Relaxed structures from a DFT study of Ge in place of Al at the 180° domain wall on (21-30) in wurtzite AlN

They can include metastable forms and reference structures, such as a clean host or a free molecule. Learned potentials proposed many of the starting structures, and made any amorphous part.

The defect with the wall at one place (Al107GeN108, charge +1), relaxed in r2SCAN+rVV10:
216
Lattice="9.9454 0 0 0 8.2116 0 -0.0002 2.931 27.5021" pbc="T T T"
N 2.636 0.24 0.372
N 7.609 0.24 0.372
Al 4.551 0.252 0.386
Al 9.524 0.252 0.385
N 0.149 1.984 0.713
Al 2.065 1.97 0.722
N 5.122 1.984 0.714
Al 7.037 1.97 0.723
N 2.632 5.526 1.395
Al 4.553 5.529 1.409
N 7.605 5.526 1.395
Al 9.525 5.529 1.409
N 0.163 7.278 1.709
Al 2.05 7.272 1.706
N 5.136 7.279 1.71
Al 7.023 7.272 1.707
N 2.647 2.589 2.389
Al 4.538 2.587 2.389
N 7.62 2.589 2.389
Al 9.51 2.587 2.389
N 0.161 4.341 2.728
Al 2.053 4.346 2.725
N 5.134 4.341 2.728
Al 7.026 4.346 2.725
N 2.643 7.866 3.401
Al 4.54 7.868 3.409
N 7.616 7.866 3.401
Al 9.512 7.868 3.409
N 0.157 1.414 3.743
Al 2.055 1.412 3.746
N 5.13 1.414 3.743
Al 7.028 1.412 3.746
N 2.644 4.93 4.419
Al 4.541 4.929 4.424
N 7.617 4.93 4.419
Al 9.513 4.929 4.424
N 0.158 6.689 4.756
Al 2.057 6.69 4.755
N 5.13 6.689 4.756
Al 7.029 6.69 4.755
N 2.644 1.999 5.439
Al 4.543 1.998 5.439
N 7.617 1.999 5.439
Al 9.516 1.998 5.439
N 0.158 3.758 5.776
Al 2.054 3.759 5.771
N 5.13 3.759 5.776
Al 7.027 3.759 5.77
Al 4.541 7.277 6.448
Al 9.514 7.276 6.449
N 2.644 7.274 6.452
N 7.616 7.274 6.452
N 0.157 0.822 6.794
Al 2.053 0.82 6.785
N 5.129 0.822 6.794
Al 7.026 0.82 6.785
N 2.648 4.347 7.467
Al 4.539 4.343 7.469
N 7.62 4.347 7.467
Al 9.512 4.343 7.47
N 0.161 6.099 7.806
Al 2.051 6.101 7.806
N 5.133 6.099 7.806
Al 7.024 6.101 7.805
N 2.649 1.41 8.485
Al 4.536 1.416 8.488
N 7.622 1.41 8.484
Al 9.509 1.416 8.488
N 0.146 3.162 8.8
Al 2.066 3.159 8.785
N 5.118 3.162 8.799
Al 7.039 3.159 8.785
N 2.635 6.704 9.482
Al 4.551 6.718 9.472
N 7.608 6.704 9.481
Al 9.523 6.718 9.472
N 0.149 8.448 9.822
Al 2.064 8.436 9.809
N 5.122 8.448 9.822
Al 7.037 8.436 9.808
Al 0.249 3.77 10.57
N 2.163 3.759 10.573
Al 5.222 3.771 10.569
N 7.136 3.758 10.572
Al 2.736 5.489 10.906
N 4.651 5.502 10.913
Al 7.708 5.489 10.905
N 9.623 5.502 10.915
Al 0.248 9.048 11.593
N 2.168 9.045 11.596
Al 5.221 9.048 11.593
N 7.142 9.044 11.595
Al 2.753 2.579 11.889
N 4.639 2.586 11.91
Al 7.725 2.579 11.889
N 9.612 2.586 11.912
Al 0.266 6.107 12.571
N 2.156 6.108 12.589
Al 5.239 6.107 12.572
N 7.13 6.108 12.588
Al 2.752 7.864 12.909
N 4.643 7.86 12.928
Al 7.724 7.864 12.909
N 9.616 7.86 12.93
Al 0.269 3.175 13.591
N 2.164 3.173 13.602
Al 5.24 3.175 13.593
N 7.136 3.173 13.6
Al 2.755 4.93 13.926
N 4.651 4.934 13.942
Al 7.722 4.929 13.928
N 9.621 4.931 13.948
N 2.163 8.448 14.621
Al 5.242 8.45 14.609
N 7.139 8.449 14.62
Al 0.268 8.452 14.606
Al 2.756 1.996 14.939
Al 7.722 1.998 14.94
N 4.653 1.998 14.956
N 9.624 2.004 14.96
Al 0.278 5.535 15.606
N 2.166 5.518 15.637
Al 5.242 5.52 15.621
N 7.143 5.517 15.635
Al 2.763 7.28 15.961
N 4.657 7.277 15.973
Al 7.726 7.279 15.961
N 9.626 7.277 15.974
Al 0.279 2.56 16.638
Al 5.244 2.579 16.64
N 7.146 2.585 16.649
N 2.167 2.585 16.651
Al 2.773 4.335 16.954
N 4.657 4.345 16.991
Al 7.697 4.344 16.98
N 9.629 4.35 17.006
Al 0.281 7.873 17.64
N 2.169 7.862 17.666
Al 5.246 7.863 17.657
N 7.147 7.862 17.666
Al 2.767 9.624 17.999
N 4.66 9.621 18.002
Al 7.725 9.623 18
N 9.628 9.618 18.006
Ge 0.28 4.93 18.679
N 2.159 4.931 18.678
Al 5.247 4.929 18.678
N 7.146 4.93 18.678
Al 2.775 6.717 19.024
N 4.659 6.686 19.017
Al 7.698 6.692 19.02
N 9.631 6.671 19.015
Al 0.283 10.187 19.692
N 2.17 10.211 19.692
Al 5.245 10.205 19.697
N 7.146 10.21 19.694
N 4.658 3.76 20.028
Al 7.698 3.757 20.038
N 9.63 3.769 20.016
Al 2.774 3.741 20.056
Al 0.279 7.283 20.741
N 2.167 7.275 20.707
Al 5.244 7.277 20.72
N 7.145 7.276 20.708
N 4.656 9.036 21.047
N 9.625 9.039 21.041
Al 2.762 9.037 21.06
Al 7.723 9.037 21.058
N 2.167 4.345 21.72
Al 5.242 4.345 21.737
N 7.143 4.343 21.721
Al 0.279 4.354 21.757
Al 2.761 6.104 22.076
N 4.655 6.103 22.062
Al 7.724 6.104 22.076
N 9.625 6.104 22.061
N 2.165 9.622 22.74
N 7.138 9.622 22.741
Al 0.268 9.621 22.756
Al 5.239 9.622 22.755
Al 2.757 3.169 23.09
N 4.651 3.172 23.076
Al 7.723 3.169 23.088
N 9.622 3.171 23.068
Al 0.266 6.691 23.772
N 2.163 6.686 23.754
Al 5.239 6.69 23.768
N 7.137 6.686 23.756
Al 2.754 8.445 24.104
N 4.649 8.447 24.096
Al 7.724 8.445 24.104
N 9.622 8.448 24.094
Al 0.265 3.755 24.787
N 2.155 3.759 24.767
Al 5.238 3.756 24.787
N 7.13 3.759 24.768
Al 2.753 5.513 25.125
N 4.643 5.512 25.109
Al 7.724 5.513 25.125
N 9.616 5.511 25.108
Al 0.266 9.041 25.807
N 2.152 9.034 25.786
Al 5.239 9.041 25.807
N 7.125 9.034 25.787
Al 2.735 10.783 26.103
N 4.654 10.787 26.101
Al 7.706 10.783 26.103
N 9.626 10.786 26.099
Al 0.249 6.13 26.791
N 2.164 6.117 26.784
Al 5.222 6.13 26.791
N 7.138 6.117 26.785
Al 2.736 7.849 27.127
Al 7.708 7.848 27.127
N 4.65 7.861 27.124
N 9.622 7.861 27.123

The defect with the wall at one place (Al107GeN108, charge +1), relaxed in r2SCAN+rVV10:
216
Lattice="9.9454 0 0 0 8.2116 0 -0.0002 2.931 27.5021" pbc="T T T"
N 2.649 0.24 0.378
N 7.622 0.24 0.379
Al 4.563 0.252 0.375
Al 9.536 0.252 0.376
N 0.162 1.984 0.72
Al 2.077 1.971 0.711
N 5.134 1.984 0.719
Al 7.049 1.971 0.711
N 2.643 5.526 1.401
Al 4.563 5.53 1.399
N 7.617 5.526 1.401
Al 9.536 5.53 1.399
N 0.173 7.279 1.717
Al 2.06 7.272 1.695
N 5.146 7.279 1.716
Al 7.031 7.272 1.695
N 2.655 2.589 2.394
Al 4.545 2.589 2.377
N 7.629 2.59 2.395
Al 9.519 2.589 2.377
N 0.169 4.342 2.735
Al 2.061 4.346 2.715
N 5.141 4.342 2.734
Al 7.032 4.346 2.715
N 2.649 7.866 3.406
Al 4.545 7.868 3.398
N 7.621 7.866 3.407
Al 9.516 7.868 3.397
Al 2.063 1.411 3.733
N 5.134 1.415 3.748
Al 7.03 1.412 3.731
N 0.163 1.413 3.754
N 2.645 4.93 4.425
Al 4.543 4.931 4.414
N 7.621 4.93 4.426
Al 9.516 4.934 4.412
Al 2.062 6.691 4.746
Al 7.028 6.689 4.745
N 0.161 6.697 4.766
N 5.131 6.692 4.762
N 2.642 1.998 5.441
Al 4.542 2.002 5.427
N 7.618 1.999 5.443
Al 9.506 2.017 5.412
N 0.158 3.759 5.78
Al 2.059 3.76 5.767
N 5.128 3.758 5.779
Al 7.022 3.761 5.766
Al 4.54 7.273 6.446
Al 9.506 7.253 6.444
N 2.639 7.278 6.455
N 7.617 7.278 6.457
N 0.155 0.831 6.813
Al 2.087 0.825 6.785
N 5.127 0.826 6.797
Al 7.011 0.817 6.761
Al 9.503 4.355 7.446
N 2.638 4.344 7.472
Al 4.539 4.345 7.463
N 7.615 4.343 7.471
N 0.156 6.1 7.812
Al 2.06 6.104 7.806
N 5.125 6.103 7.808
Al 7.018 6.106 7.805
N 2.639 1.412 8.484
Al 4.537 1.411 8.484
N 7.626 1.412 8.484
Ge 9.504 1.412 8.485
N 0.154 3.153 8.82
Al 2.086 3.173 8.825
N 5.126 3.167 8.823
Al 7.01 3.199 8.83
N 2.639 6.692 9.5
Al 4.54 6.686 9.503
N 7.614 6.692 9.499
Al 9.502 6.668 9.498
Al 2.087 8.45 9.844
N 0.155 8.463 9.822
N 5.127 8.453 9.835
Al 7.01 8.434 9.863
N 2.639 3.758 10.514
Al 4.54 3.758 10.527
N 7.617 3.757 10.513
Al 9.506 3.765 10.547
N 0.16 5.521 10.847
Al 2.062 5.519 10.864
N 5.128 5.518 10.853
Al 7.023 5.519 10.867
N 2.642 9.037 11.528
Al 4.542 9.038 11.544
N 7.618 9.038 11.527
Al 9.506 9.047 11.563
N 0.16 2.586 11.867
Al 2.06 2.585 11.882
N 5.129 2.585 11.869
Al 7.023 2.586 11.883
N 2.646 6.103 12.547
N 7.62 6.104 12.546
Al 4.545 6.103 12.561
Al 9.517 6.103 12.562
N 0.163 7.864 12.874
Al 2.062 7.862 12.894
N 5.133 7.865 12.883
Al 7.028 7.862 12.896
N 2.648 3.168 13.562
Al 4.546 3.172 13.575
N 7.622 3.168 13.561
Al 9.518 3.173 13.578
N 0.163 4.93 13.9
Al 2.06 4.926 13.91
N 5.135 4.929 13.902
Al 7.031 4.926 13.91
Al 4.546 8.449 14.594
Al 9.52 8.448 14.593
N 2.655 8.453 14.574
N 7.629 8.453 14.573
N 0.169 1.993 14.914
Al 2.06 1.995 14.931
N 5.141 1.993 14.915
Al 7.031 1.995 14.931
N 2.659 5.515 15.593
Al 4.546 5.522 15.613
N 7.632 5.516 15.593
Al 9.518 5.522 15.613
N 0.158 7.268 15.905
Al 2.078 7.265 15.909
N 5.13 7.268 15.908
Al 7.05 7.265 15.909
N 2.647 2.598 16.591
Al 4.562 2.612 16.598
N 7.62 2.599 16.59
Al 9.535 2.611 16.597
N 0.163 4.342 16.929
Al 2.077 4.33 16.933
N 5.135 4.343 16.93
Al 7.049 4.33 16.933
Al 0.261 7.876 17.693
N 2.176 7.864 17.681
Al 5.234 7.876 17.694
N 7.149 7.864 17.681
Al 2.748 9.594 18.031
N 4.663 9.608 18.022
Al 7.72 9.595 18.031
N 9.636 9.608 18.021
Al 0.259 4.942 18.717
N 2.18 4.939 18.704
Al 5.232 4.942 18.718
N 7.152 4.939 18.704
Al 2.762 6.685 19.015
N 4.649 6.691 19.018
Al 7.735 6.685 19.015
N 9.622 6.691 19.017
Al 0.274 10.212 19.697
N 2.165 10.213 19.697
Al 5.247 10.212 19.697
N 7.138 10.213 19.697
Al 2.759 3.758 20.033
N 4.651 3.753 20.036
Al 7.732 3.758 20.033
N 9.623 3.753 20.036
Al 0.272 7.28 20.717
N 2.169 7.278 20.709
Al 5.245 7.281 20.717
N 7.142 7.278 20.709
Al 2.757 9.036 21.054
N 4.655 9.038 21.051
Al 7.73 9.036 21.054
N 9.627 9.038 21.051
Al 0.271 4.342 21.732
N 2.168 4.342 21.727
Al 5.244 4.342 21.732
N 7.14 4.342 21.727
Al 2.755 6.103 22.064
N 4.654 6.102 22.064
Al 7.728 6.103 22.064
N 9.627 6.102 22.064
Al 0.269 9.622 22.747
N 2.168 9.623 22.747
Al 5.242 9.622 22.747
N 7.141 9.623 22.747
Al 2.758 3.171 23.078
N 4.654 3.171 23.084
Al 7.73 3.171 23.079
N 9.627 3.171 23.084
Al 0.271 6.689 23.756
N 2.168 6.686 23.759
Al 5.243 6.689 23.756
N 7.141 6.687 23.76
Al 2.759 8.444 24.093
N 4.655 8.447 24.102
Al 7.731 8.445 24.093
N 9.628 8.447 24.102
Al 0.273 3.755 24.778
N 2.164 3.76 24.775
Al 5.246 3.755 24.777
N 7.137 3.76 24.775
Al 2.761 5.513 25.113
N 4.652 5.512 25.114
Al 7.734 5.513 25.114
N 9.624 5.512 25.114
Al 0.276 9.04 25.796
N 2.163 9.034 25.792
Al 5.249 9.04 25.796
N 7.135 9.034 25.793
Al 2.746 10.783 26.093
N 4.666 10.786 26.107
Al 7.719 10.783 26.093
N 9.639 10.786 26.108
Al 0.262 6.13 26.78
N 2.177 6.117 26.789
Al 5.234 6.131 26.78
N 7.15 6.117 26.789
Al 2.748 7.849 27.116
Al 7.72 7.849 27.116
N 4.663 7.861 27.13
N 9.636 7.861 27.13

The defect with the wall at one place (Al107GeN108, charge +1), relaxed in r2SCAN+rVV10:
216
Lattice="9.9454 0 0 0 8.2116 0 -0.0002 2.931 27.5021" pbc="T T T"
N 2.641 0.24 0.374
N 7.614 0.24 0.374
Al 4.555 0.252 0.379
Al 9.528 0.251 0.379
N 0.154 1.983 0.714
Al 2.069 1.97 0.715
N 5.126 1.983 0.714
Al 7.042 1.97 0.715
N 2.637 5.526 1.397
Al 4.557 5.529 1.402
N 7.61 5.526 1.397
Al 9.53 5.529 1.402
N 0.168 7.278 1.711
Al 2.054 7.272 1.7
N 5.14 7.278 1.711
Al 7.027 7.272 1.699
N 2.651 2.589 2.39
Al 4.542 2.587 2.381
N 7.624 2.589 2.39
Al 9.514 2.587 2.381
N 0.166 4.34 2.729
Al 2.057 4.345 2.718
N 5.138 4.341 2.729
Al 7.03 4.345 2.717
N 2.647 7.866 3.402
Al 4.544 7.868 3.401
N 7.62 7.865 3.402
Al 9.516 7.867 3.401
N 0.161 1.414 3.744
Al 2.059 1.412 3.738
N 5.134 1.414 3.744
Al 7.032 1.411 3.738
N 2.648 4.929 4.42
Al 4.544 4.929 4.416
N 7.621 4.929 4.42
Al 9.517 4.929 4.417
Al 2.06 6.69 4.748
Al 7.033 6.689 4.748
N 0.161 6.689 4.757
N 5.134 6.689 4.756
N 2.647 1.999 5.439
Al 4.546 1.998 5.431
N 7.62 1.998 5.439
Al 9.519 1.998 5.431
N 0.161 3.758 5.778
Al 2.058 3.759 5.763
N 5.133 3.758 5.777
Al 7.03 3.758 5.763
Al 4.544 7.276 6.441
Al 9.517 7.276 6.441
N 2.646 7.274 6.453
N 7.62 7.273 6.452
N 0.16 0.822 6.795
Al 2.057 0.82 6.777
N 5.132 0.822 6.794
Al 7.028 0.819 6.776
N 2.649 4.347 7.469
Al 4.542 4.343 7.463
N 7.623 4.347 7.467
Al 9.513 4.344 7.463
N 0.164 6.1 7.808
Al 2.055 6.101 7.8
N 5.135 6.1 7.806
Al 7.025 6.1 7.798
N 2.652 1.41 8.486
Al 4.54 1.416 8.482
N 7.624 1.409 8.482
Al 9.509 1.415 8.478
N 0.145 3.161 8.804
Al 2.07 3.157 8.777
N 5.121 3.163 8.801
Al 7.041 3.157 8.776
N 2.637 6.704 9.483
Al 4.555 6.72 9.466
N 7.609 6.703 9.48
Al 9.521 6.721 9.464
Al 2.068 8.436 9.802
Al 7.039 8.436 9.8
N 0.148 8.453 9.826
N 5.125 8.45 9.823
Al 0.259 3.789 10.552
N 2.163 3.759 10.575
Al 5.229 3.773 10.564
N 7.147 3.756 10.57
Al 2.748 5.491 10.903
N 4.659 5.502 10.91
Al 7.707 5.492 10.902
N 9.625 5.504 10.914
Al 0.257 9.025 11.594
N 2.167 9.045 11.597
Al 5.23 9.043 11.594
N 7.154 9.044 11.591
Al 2.771 2.57 11.865
N 4.646 2.587 11.911
Al 7.699 2.58 11.893
N 9.619 2.593 11.931
Al 0.28 6.117 12.555
N 2.161 6.106 12.586
Al 5.244 6.107 12.572
N 7.137 6.106 12.586
Al 2.763 7.866 12.915
N 4.651 7.859 12.925
Al 7.722 7.864 12.917
N 9.619 7.855 12.931
Ge 0.28 3.176 13.604
N 2.156 3.173 13.597
Al 5.245 3.174 13.601
N 7.142 3.173 13.596
N 4.655 4.929 13.937
Al 7.695 4.933 13.94
N 9.628 4.915 13.935
Al 2.771 4.958 13.945
Al 0.281 8.428 14.616
Al 5.243 8.445 14.619
N 2.167 8.45 14.613
N 7.143 8.45 14.615
N 4.656 2.001 14.947
N 9.627 2.011 14.937
Al 2.771 1.981 14.975
Al 7.693 1.998 14.956
N 2.165 5.516 15.627
Al 5.242 5.518 15.64
N 7.143 5.518 15.628
Al 0.277 5.525 15.662
Al 2.76 7.278 15.98
N 4.654 7.276 15.967
Al 7.721 7.279 15.978
N 9.623 7.279 15.962
N 2.166 2.585 16.641
N 7.142 2.584 16.642
Al 0.278 2.595 16.678
Al 5.242 2.586 16.658
Al 2.761 4.345 16.997
N 4.655 4.344 16.983
Al 7.723 4.345 16.996
N 9.624 4.345 16.981
Al 0.269 7.863 17.675
N 2.164 7.863 17.659
Al 5.24 7.863 17.673
N 7.138 7.862 17.661
Al 2.756 9.62 18.013
N 4.652 9.623 17.997
Al 7.722 9.621 18.011
N 9.622 9.623 17.989
Al 0.267 4.933 18.693
N 2.163 4.93 18.674
Al 5.24 4.931 18.689
N 7.137 4.93 18.675
Al 2.753 6.689 19.027
N 4.65 6.69 19.015
Al 7.723 6.69 19.027
N 9.622 6.691 19.013
Al 0.264 10.208 19.704
N 2.161 10.209 19.69
Al 5.238 10.209 19.704
N 7.136 10.209 19.691
Al 2.752 3.756 20.041
N 4.649 3.757 20.03
Al 7.723 3.756 20.041
N 9.621 3.756 20.028
Al 0.264 7.276 20.719
N 2.161 7.276 20.708
Al 5.237 7.276 20.719
N 7.134 7.276 20.709
N 4.648 9.036 21.047
N 9.62 9.035 21.045
Al 2.75 9.035 21.057
Al 7.722 9.035 21.057
Al 0.263 4.342 21.733
N 2.16 4.343 21.722
Al 5.236 4.343 21.733
N 7.133 4.343 21.723
Al 2.749 6.102 22.071
N 4.647 6.102 22.062
Al 7.722 6.102 22.071
N 9.619 6.101 22.062
N 2.16 9.622 22.742
N 7.133 9.622 22.742
Al 0.261 9.622 22.75
Al 5.234 9.622 22.751
Al 2.75 3.17 23.082
N 4.647 3.171 23.078
Al 7.723 3.17 23.083
N 9.619 3.17 23.078
Al 0.263 6.688 23.761
N 2.16 6.686 23.757
Al 5.235 6.689 23.762
N 7.133 6.686 23.757
Al 2.75 8.444 24.098
N 4.647 8.446 24.097
Al 7.723 8.444 24.098
N 9.62 8.446 24.097
Al 0.264 3.755 24.781
N 2.156 3.76 24.77
Al 5.237 3.755 24.781
N 7.129 3.759 24.77
Al 2.752 5.513 25.119
N 4.643 5.511 25.11
Al 7.725 5.513 25.119
N 9.615 5.511 25.11
Al 0.267 9.04 25.799
N 2.154 9.034 25.788
Al 5.24 9.04 25.8
N 7.126 9.034 25.788
Al 2.737 10.783 26.097
N 4.657 10.786 26.102
Al 7.709 10.783 26.097
N 9.63 10.786 26.102
Al 0.253 6.13 26.784
N 2.168 6.117 26.786
Al 5.225 6.13 26.784
N 7.141 6.117 26.786
Al 2.739 7.849 27.12
Al 7.712 7.849 27.12
N 4.654 7.86 27.125
N 9.626 7.86 27.125

The defect with the wall at one place (Al107GeN108, charge +1), relaxed in r2SCAN+rVV10:
216
Lattice="9.9454 0 0 0 8.2116 0 -0.0002 2.931 27.5021" pbc="T T T"
N 2.641 0.24 0.374
N 7.614 0.24 0.374
Al 4.556 0.252 0.379
Al 9.529 0.251 0.379
N 0.155 1.983 0.714
Al 2.07 1.971 0.715
N 5.127 1.983 0.714
Al 7.042 1.971 0.715
N 2.638 5.526 1.397
Al 4.558 5.529 1.402
N 7.611 5.526 1.397
Al 9.531 5.529 1.402
N 0.169 7.278 1.711
Al 2.055 7.272 1.7
N 5.141 7.278 1.711
Al 7.028 7.272 1.7
N 2.653 2.589 2.389
Al 4.543 2.588 2.381
N 7.625 2.589 2.389
Al 9.516 2.588 2.381
N 0.167 4.341 2.73
Al 2.058 4.346 2.719
N 5.14 4.341 2.729
Al 7.031 4.345 2.718
N 2.649 7.866 3.402
Al 4.545 7.867 3.402
N 7.621 7.865 3.402
Al 9.518 7.867 3.402
N 0.163 1.414 3.743
Al 2.06 1.412 3.737
N 5.136 1.414 3.742
Al 7.033 1.412 3.736
N 2.649 4.93 4.422
Al 4.546 4.93 4.417
N 7.622 4.93 4.422
Al 9.519 4.93 4.417
Al 2.062 6.691 4.749
Al 7.034 6.69 4.749
N 0.163 6.69 4.759
N 5.135 6.69 4.758
N 2.649 1.999 5.436
Al 4.547 1.998 5.428
N 7.622 1.999 5.436
Al 9.52 1.998 5.428
N 0.163 3.757 5.778
Al 2.061 3.757 5.766
N 5.136 3.757 5.777
Al 7.033 3.757 5.766
Al 4.547 7.277 6.445
Al 9.52 7.277 6.445
N 2.648 7.277 6.454
N 7.621 7.277 6.454
N 0.163 0.826 6.792
Al 2.059 0.825 6.777
N 5.134 0.826 6.791
Al 7.03 0.825 6.776
N 2.647 4.341 7.471
Al 4.545 4.345 7.458
N 7.622 4.341 7.471
Al 9.518 4.345 7.457
N 0.161 6.103 7.812
Al 2.058 6.1 7.793
N 5.133 6.102 7.81
Al 7.029 6.099 7.791
N 2.651 1.415 8.483
Al 4.544 1.41 8.477
N 7.624 1.414 8.48
Al 9.513 1.41 8.474
N 0.164 3.165 8.829
Al 2.056 3.167 8.814
N 5.138 3.167 8.824
Al 7.026 3.166 8.811
N 2.653 6.69 9.502
Al 4.541 6.697 9.497
N 7.626 6.688 9.499
Al 9.51 6.699 9.494
N 0.145 8.447 9.82
Al 2.071 8.439 9.794
N 5.122 8.442 9.816
Al 7.042 8.437 9.791
N 2.638 3.769 10.499
Al 4.557 3.789 10.482
N 7.617 3.767 10.498
Al 9.521 3.803 10.471
N 0.154 5.518 10.838
Al 2.075 5.505 10.819
N 5.128 5.516 10.837
Al 7.04 5.505 10.819
Al 0.256 9.027 11.585
N 2.161 9.038 11.592
Al 5.23 9.044 11.584
N 7.149 9.038 11.584
Al 2.759 2.545 11.901
N 4.659 2.57 11.93
Al 7.677 2.561 11.919
N 9.627 2.576 11.951
Al 0.26 6.125 12.595
N 2.169 6.111 12.61
Al 5.228 6.114 12.609
N 7.153 6.11 12.607
Al 2.764 7.858 12.911
N 4.647 7.863 12.922
Al 7.723 7.859 12.912
N 9.614 7.861 12.93
Ge 0.277 3.173 13.599
N 2.15 3.175 13.599
Al 5.245 3.173 13.596
N 7.136 3.175 13.6
N 4.649 4.924 13.939
Al 7.696 4.934 13.936
N 9.621 4.908 13.938
Al 2.77 4.959 13.94
Al 0.28 8.433 14.616
Al 5.242 8.449 14.618
N 2.167 8.453 14.611
N 7.141 8.453 14.611
N 4.654 2.003 14.95
N 9.626 2.014 14.94
Al 2.771 1.981 14.98
Al 7.693 1.998 14.959
N 2.164 5.514 15.628
Al 5.242 5.517 15.643
N 7.142 5.516 15.628
Al 0.277 5.524 15.665
Al 2.757 7.278 15.977
N 4.653 7.276 15.964
Al 7.718 7.279 15.975
N 9.622 7.279 15.959
N 2.164 2.586 16.642
N 7.141 2.585 16.644
Al 0.276 2.596 16.679
Al 5.24 2.586 16.659
Al 2.759 4.346 16.997
N 4.653 4.344 16.984
Al 7.722 4.346 16.996
N 9.623 4.345 16.983
Al 0.268 7.862 17.673
N 2.163 7.862 17.657
Al 5.239 7.862 17.672
N 7.137 7.862 17.659
Al 2.755 9.62 18.014
N 4.65 9.623 17.997
Al 7.721 9.62 18.011
N 9.621 9.622 17.99
Al 0.266 4.933 18.694
N 2.162 4.93 18.675
Al 5.239 4.931 18.69
N 7.136 4.93 18.676
Al 2.752 6.69 19.026
N 4.649 6.69 19.014
Al 7.722 6.69 19.026
N 9.621 6.691 19.012
Al 0.263 10.208 19.705
N 2.16 10.208 19.691
Al 5.237 10.209 19.704
N 7.135 10.208 19.691
Al 2.751 3.756 20.041
N 4.648 3.756 20.03
Al 7.722 3.756 20.041
N 9.62 3.755 20.029
Al 0.263 7.276 20.719
N 2.161 7.276 20.707
Al 5.236 7.277 20.719
N 7.134 7.276 20.708
N 4.647 9.036 21.047
N 9.619 9.035 21.046
Al 2.749 9.035 21.057
Al 7.721 9.035 21.057
Al 0.263 4.342 21.733
N 2.16 4.343 21.723
Al 5.235 4.343 21.733
N 7.133 4.343 21.723
Al 2.749 6.102 22.071
N 4.646 6.102 22.062
Al 7.721 6.102 22.071
N 9.619 6.101 22.061
N 2.16 9.622 22.742
N 7.133 9.622 22.742
Al 0.261 9.621 22.75
Al 5.234 9.622 22.751
Al 2.75 3.17 23.083
N 4.646 3.171 23.079
Al 7.722 3.17 23.083
N 9.619 3.17 23.078
Al 0.263 6.689 23.761
N 2.16 6.686 23.756
Al 5.235 6.689 23.761
N 7.133 6.686 23.757
Al 2.75 8.444 24.098
N 4.647 8.446 24.098
Al 7.723 8.444 24.098
N 9.62 8.446 24.097
Al 0.265 3.755 24.781
N 2.156 3.76 24.77
Al 5.237 3.755 24.781
N 7.129 3.76 24.77
Al 2.753 5.513 25.118
N 4.643 5.511 25.11
Al 7.725 5.513 25.118
N 9.616 5.511 25.11
Al 0.268 9.04 25.799
N 2.154 9.034 25.788
Al 5.24 9.04 25.8
N 7.127 9.034 25.789
Al 2.737 10.783 26.097
N 4.657 10.786 26.103
Al 7.71 10.783 26.097
N 9.63 10.786 26.102
Al 0.253 6.13 26.784
N 2.168 6.117 26.785
Al 5.226 6.13 26.784
N 7.141 6.117 26.785
Al 2.74 7.849 27.12
Al 7.712 7.849 27.121
N 4.654 7.86 27.125
N 9.627 7.86 27.125
